Relaxed structures: P4/nmm PaAs2(001) on P4/mmm TiAlN2(001) [rock salt (100)]

1 cell of PaAs2(001) on 2 of TiAlN2(001), with [010] along [110]; the film is strained by +3.4% and +3.4% in the plane and −2.2% along its normal. The learned potential PET-MAD placed the film on the substrate, for up to three pairs of terminations. DFT then relaxed up to 6 Å on each side of the interface, with the rest of the substrate held and the rest of the film rigid, and the same atoms of each slab alone.

The interface (6 Al, 8 As, 12 N, 4 Pa and 6 Ti atoms), relaxed in r2SCAN+rVV10:
36
Lattice="2.9234 2.9234 0 -2.9234 2.9234 0 0 0 40.32" pbc="T T F"
N 1.457 1.462 7.003
N 1.457 4.386 7.003
Al 0 0.002 7.09
Al 0 2.926 7.09
Ti -1.462 1.462 9.162
Ti 1.461 1.462 9.162
N -0.001 2.923 9.168
N 2.923 2.923 9.168
Al 0 0 11.246
N -1.462 1.462 11.246
N 1.462 1.462 11.246
Al 0 2.923 11.246
N -2.923 2.923 13.329
N 0.001 2.923 13.313
Ti -1.461 1.461 13.37
Ti -1.461 4.384 13.37
N -1.46 1.46 15.434
Al -2.922 2.922 15.442
N -1.46 4.384 15.434
Al 0.002 2.922 15.586
N -2.922 2.921 17.299
N 0.002 2.921 17.624
Ti -1.46 1.46 17.737
Ti -1.46 4.383 17.737
As -2.919 2.919 19.839
Pa 0.003 2.919 20.376
As -1.458 4.38 22.637
As 1.465 4.377 22.637
Pa 0.005 5.841 24.849
As 0.007 2.923 25.5
As -2.915 2.925 27.748
Pa 0.009 2.925 28.399
As -1.46 4.37 30.602
As 1.463 4.381 30.599
Pa -0.002 0.003 32.748
As -0.003 2.929 33.469

The strained slab of P4/nmm PaAs2(001) alone (8 As and 4 Pa atoms), relaxed in r2SCAN+rVV10:
12
Lattice="2.9234 2.9234 0 -2.9234 2.9234 0 0 0 26.88" pbc="T T F"
As 0.01 5.835 6.532
Pa 0.01 2.915 7.265
As -1.45 1.452 9.439
As -1.453 4.373 9.439
Pa 0.011 5.834 11.665
As 0.013 2.916 12.316
As -2.909 2.918 14.565
Pa 0.015 2.917 15.216
As -1.455 4.363 17.419
As 1.469 4.374 17.416
Pa -2.92 2.919 19.565
As 0.003 2.921 20.286

The interface (6 Al, 8 As, 12 N, 4 Pa and 6 Ti atoms), relaxed in r2SCAN+rVV10:
36
Lattice="2.9234 2.9234 0 -2.9234 2.9234 0 0 0 40.32" pbc="T T F"
Ti 1.457 1.46 6.739
N -0.005 2.923 6.689
N 2.918 2.923 6.689
Ti 1.457 4.384 6.739
Al 0 0 8.746
N 1.46 1.462 8.746
Al 0 2.924 8.746
N 1.46 4.385 8.746
N 0 0 10.826
Ti -1.462 1.462 10.826
Ti 1.462 1.462 10.826
N 0 2.923 10.826
N -1.461 1.462 12.918
N 1.462 1.462 12.918
Al 0 0 12.954
Al 0 2.924 12.953
N 0 0.001 14.943
N 0 2.924 15.044
Ti -1.461 1.462 15.089
Ti 1.462 1.462 15.089
Al 0.001 2.924 17.084
N -1.461 1.462 17.16
N 1.463 1.463 17.16
Al 0.001 0.001 17.597
As 0.006 0.01 20.127
Pa 0.007 2.935 21.03
As -1.454 1.474 23.105
As 1.466 1.471 23.105
Pa 0.004 0.008 25.311
As 0.007 2.937 25.962
As 0.008 0.016 28.21
Pa 0.009 2.938 28.861
As -1.46 1.472 31.061
As -1.461 4.384 31.064
Pa -0.002 0.017 33.21
As -0.003 2.942 33.931
